Relaxed surfaces of MnSbNi2 (Fm-3m)

Miller indices refer to the conventional cell with roughly a = 6.0 Å. A slab's termination, or an adsorbate's site, needn't be the most stable one. Unless it was free, the lattice is the bulk crystal's, which may come from another functional.

A (110) slab (4 Mn, 8 Ni and 4 Sb atoms, net moment 17.5 μB), relaxed in RPBE:
16
Lattice="4.333 0 0 0 6.1278 0 0 0 20.7795" pbc="T T F"
Sb 0 3.064 6.729
Mn 0 0 7.179
Ni 2.167 1.71 7.463
Ni 2.167 4.418 7.463
Ni 0 1.714 9.128
Ni 0 4.414 9.128
Sb 2.167 0 9.327
Mn 2.167 3.064 9.57
Mn 0 0 11.209
Sb 0 3.064 11.452
Ni 2.167 1.35 11.651
Ni 2.167 4.778 11.651
Ni 0 1.354 13.316
Ni 0 4.774 13.316
Mn 2.167 3.064 13.6
Sb 2.167 0 14.05

A (110) slab with C added as an adsorbate (1 C, 8 Mn, 16 Ni and 8 Sb atoms, net moment 33.4 μB), relaxed in RPBE with the first 16 atoms held:
33
Lattice="4.333 6.1278 0 -4.333 6.1278 0 0 0 20.7795" pbc="T T F"
Sb 0 3.064 5.479
Sb 0 9.192 5.479
Mn 0 0 5.929
Mn 0 6.128 5.929
Ni -2.167 4.418 6.213
Ni 2.167 4.418 6.213
Ni -2.167 7.838 6.213
Ni 2.167 7.838 6.213
Ni 0 1.714 7.878
Ni 0 4.414 7.878
Ni 0 7.842 7.878
Ni 0 10.542 7.878
Sb -2.167 6.128 8.077
Sb 2.167 6.128 8.077
Mn -2.167 3.064 8.32
Mn 2.167 3.064 8.32
Mn 0 6.175 9.982
Mn 0 12.209 9.982
Sb 0 3.064 10.129
Sb 0 9.192 10.242
Ni -2.12 4.75 10.437
Ni 2.12 4.75 10.437
Ni -2.213 7.506 10.437
Ni 2.213 7.506 10.437
Ni 0 7.507 12.107
Ni 0 10.876 12.107
Ni 0 1.299 12.19
Ni 0 4.829 12.19
Mn -1.979 3.064 12.451
Mn 1.979 3.064 12.451
C 0 3.064 12.782
Sb -2.167 6.128 12.791
Sb 2.167 6.128 12.791

A (110) slab with O added as an adsorbate (8 Mn, 16 Ni, 1 O and 8 Sb atoms, net moment 34.1 μB), relaxed in RPBE with the first 16 atoms held:
33
Lattice="4.333 6.1278 0 -4.333 6.1278 0 0 0 20.7795" pbc="T T F"
Sb 0 3.064 5.479
Sb 0 9.192 5.479
Mn 0 0 5.929
Mn 0 6.128 5.929
Ni -2.167 4.418 6.213
Ni 2.167 4.418 6.213
Ni -2.167 7.838 6.213
Ni 2.167 7.838 6.213
Ni 0 1.714 7.878
Ni 0 4.414 7.878
Ni 0 7.842 7.878
Ni 0 10.542 7.878
Sb -2.167 6.128 8.077
Sb 2.167 6.128 8.077
Mn -2.167 3.064 8.32
Mn 2.167 3.064 8.32
Mn 0 6.154 9.987
Mn 0 12.229 9.987
Sb 0 3.064 10.122
Sb 0 9.192 10.242
Ni -2.15 4.735 10.438
Ni 2.15 4.735 10.438
Ni -2.183 7.521 10.438
Ni 2.183 7.521 10.438
Ni 0 1.309 12.084
Ni 0 4.819 12.084
Ni 0 7.508 12.116
Ni 0 10.875 12.116
Mn -1.933 3.064 12.543
Mn 1.933 3.064 12.543
Sb -2.167 6.128 12.776
Sb 2.167 6.128 12.776
O 0 3.064 13.168

A (110) slab (8 Mn, 16 Ni and 8 Sb atoms, net moment 34.8 μB), relaxed in RPBE with the first 16 atoms held:
32
Lattice="4.333 6.1278 0 -4.333 6.1278 0 0 0 20.7795" pbc="T T F"
Sb 0 3.064 5.479
Sb 0 9.192 5.479
Mn 0 0 5.929
Mn 0 6.128 5.929
Ni -2.167 4.418 6.213
Ni 2.167 4.418 6.213
Ni -2.167 7.838 6.213
Ni 2.167 7.838 6.213
Ni 0 1.714 7.878
Ni 0 4.414 7.878
Ni 0 7.842 7.878
Ni 0 10.542 7.878
Sb -2.167 6.128 8.077
Sb 2.167 6.128 8.077
Mn -2.167 3.064 8.32
Mn 2.167 3.064 8.32
Mn 0 -0.001 9.955
Mn 0 6.128 9.955
Sb 0 3.064 10.205
Sb 0 9.192 10.204
Ni -2.166 4.779 10.407
Ni 2.166 4.779 10.407
Ni -2.167 7.477 10.407
Ni 2.167 7.477 10.407
Ni 0 1.348 12.066
Ni 0 4.78 12.066
Ni 0 7.479 12.066
Ni 0 10.905 12.066
Mn -2.166 3.064 12.353
Mn 2.166 3.064 12.353
Sb -2.167 6.128 12.808
Sb 2.167 6.128 12.808
